Relaxed surfaces of HgPd4Ag3 (R-3m)

Miller indices refer to the conventional cell with roughly a = 5.7 Å, c = 14.0 Å. A slab's termination, or an adsorbate's site, needn't be the most stable one. Unless it was free, the lattice is the bulk crystal's, which may come from another functional.

A (0001) slab (6 Ag, 2 Hg and 8 Pd atoms), relaxed in RPBE with the first 8 atoms held:
16
Lattice="5.8015 0 0 -2.9008 5.0243 0 0 0 21.5708" pbc="T T F"
Hg 0 0 5.65
Pd 2.901 0.009 6.034
Pd 1.459 2.507 6.034
Pd 4.343 2.507 6.034
Ag 0 1.675 8.34
Pd 2.901 1.675 8.34
Ag -1.45 4.187 8.34
Ag 1.45 4.187 8.34
Pd 1.469 0.848 10.709
Pd 4.333 0.848 10.709
Pd 2.901 3.328 10.709
Hg 0 3.35 10.783
Pd 0 0 12.946
Ag 2.901 0.018 13.2
Ag 1.466 2.503 13.2
Ag 4.335 2.503 13.2

A (0001) slab (6 Ag, 2 Hg and 8 Pd atoms), relaxed in RPBE with the first 8 atoms held:
16
Lattice="5.8015 0 0 -2.9008 5.0243 0 0 0 21.5708" pbc="T T F"
Ag 2.901 0.014 5.882
Ag 1.462 2.505 5.882
Ag 4.339 2.505 5.882
Pd 0 0 6.091
Pd 1.45 0.837 8.34
Pd 4.351 0.837 8.34
Hg 0 3.35 8.34
Pd 2.901 3.35 8.34
Ag 0 1.657 10.746
Pd 2.901 1.675 10.686
Ag -1.466 4.196 10.746
Ag 1.466 4.196 10.746
Pd 2.901 0.015 13.029
Pd 1.463 2.505 13.029
Pd 4.338 2.505 13.029
Hg 0 0 13.441

A (0001) slab with O added as an adsorbate (6 Ag, 2 Hg, 1 O and 8 Pd atoms), relaxed in RPBE with the first 8 atoms held:
17
Lattice="5.8015 0 0 -2.9008 5.0243 0 0 0 21.5708" pbc="T T F"
Ag 2.901 0.014 5.882
Ag 1.462 2.505 5.882
Ag 4.339 2.505 5.882
Pd 0 0 6.091
Pd 1.45 0.837 8.34
Pd 4.351 0.837 8.34
Hg 0 3.35 8.34
Pd 2.901 3.35 8.34
Ag 0 1.658 10.715
Ag -1.464 4.195 10.715
Ag 1.465 4.195 10.715
Pd 2.901 1.675 10.758
Pd 2.901 0.034 13.067
Pd 1.48 2.495 13.067
Pd 4.322 2.495 13.067
Hg 0 0 13.294
O 0 3.349 14.195

A (0001) slab with O added as an adsorbate (6 Ag, 2 Hg, 1 O and 8 Pd atoms), relaxed in RPBE with the first 8 atoms held:
17
Lattice="5.8015 0 0 -2.9008 5.0243 0 0 0 21.5708" pbc="T T F"
Ag 2.901 0.014 5.882
Ag 1.462 2.505 5.882
Ag 4.339 2.505 5.882
Pd 0 0 6.091
Pd 1.45 0.837 8.34
Pd 4.351 0.837 8.34
Hg 0 3.35 8.34
Pd 2.901 3.35 8.34
Ag -0.002 1.671 10.73
Pd 2.899 1.676 10.687
Ag -1.458 4.191 10.732
Ag 1.453 4.191 10.73
Pd -1.403 2.541 13.112
Pd 1.401 2.541 13.11
Pd -0.001 4.969 13.112
Hg 5.799 0.001 13.335
O 2.899 1.676 14.18

A (0001) slab with OH added as an adsorbate (6 Ag, 1 H, 2 Hg, 1 O and 8 Pd atoms), relaxed in RPBE with the first 8 atoms held:
18
Lattice="5.8015 0 0 -2.9008 5.0243 0 0 0 21.5708" pbc="T T F"
Ag 2.901 0.014 5.882
Ag 1.462 2.505 5.882
Ag 4.339 2.505 5.882
Pd 0 0 6.091
Pd 1.45 0.837 8.34
Pd 4.351 0.837 8.34
Hg 0 3.35 8.34
Pd 2.901 3.35 8.34
Ag 0 1.645 10.717
Pd 2.901 1.692 10.742
Ag -1.458 4.181 10.715
Ag 1.458 4.181 10.715
Pd 0 5.005 12.999
Pd 1.471 2.409 13.055
Pd 4.331 2.409 13.055
Hg 2.901 4.885 13.251
O 0 2.821 14.634
H 0 2.074 15.258

A (0001) slab with OH added as an adsorbate (6 Ag, 1 H, 2 Hg, 1 O and 8 Pd atoms), relaxed in RPBE with the first 8 atoms held:
18
Lattice="5.8015 0 0 -2.9008 5.0243 0 0 0 21.5708" pbc="T T F"
Hg 0 0 5.65
Pd 2.901 0.009 6.034
Pd 1.459 2.507 6.034
Pd 4.343 2.507 6.034
Ag 0 1.675 8.34
Pd 2.901 1.675 8.34
Ag -1.45 4.187 8.34
Ag 1.45 4.187 8.34
Pd 1.45 0.85 10.683
Pd 4.337 0.845 10.742
Pd 2.89 3.344 10.683
Hg -0.03 3.367 10.758
Pd 5.751 0.029 12.964
Ag 1.461 2.506 13.067
Ag 2.944 0.048 13.171
Ag 4.331 2.451 13.171
O -1.667 4.312 14.592
H -1.985 4.496 15.49

A (0001) slab with OH added as an adsorbate (6 Ag, 1 H, 2 Hg, 1 O and 8 Pd atoms), relaxed in RPBE with the first 8 atoms held:
18
Lattice="5.8015 0 0 -2.9008 5.0243 0 0 0 21.5708" pbc="T T F"
Ag 2.901 0.014 5.882
Ag 1.462 2.505 5.882
Ag 4.339 2.505 5.882
Pd 0 0 6.091
Pd 1.45 0.837 8.34
Pd 4.351 0.837 8.34
Hg 0 3.35 8.34
Pd 2.901 3.35 8.34
Ag 0 1.661 10.713
Ag -1.463 4.194 10.713
Ag 1.462 4.194 10.713
Pd 2.901 1.675 10.755
Pd 2.9 0.057 13.031
Pd 1.499 2.484 13.031
Pd 4.301 2.484 13.031
Hg 5.801 0.001 13.249
O -0.002 3.351 14.448
H -0.009 3.355 15.419

A (0001) slab with OH added as an adsorbate (6 Ag, 1 H, 2 Hg, 1 O and 8 Pd atoms), relaxed in RPBE with the first 8 atoms held:
18
Lattice="5.8015 0 0 -2.9008 5.0243 0 0 0 21.5708" pbc="T T F"
Hg 0 0 5.65
Pd 2.901 0.009 6.034
Pd 1.459 2.507 6.034
Pd 4.343 2.507 6.034
Ag 0 1.675 8.34
Pd 2.901 1.675 8.34
Ag -1.45 4.187 8.34
Ag 1.45 4.187 8.34
Pd 1.457 0.841 10.691
Pd 4.345 0.841 10.691
Pd 2.901 3.342 10.691
Hg 0 3.35 10.758
Pd 0 0 12.967
Ag 2.901 0.021 13.136
Ag 1.469 2.501 13.136
Ag 4.333 2.501 13.136
O 0 0 15.024
H 0 0 15.989
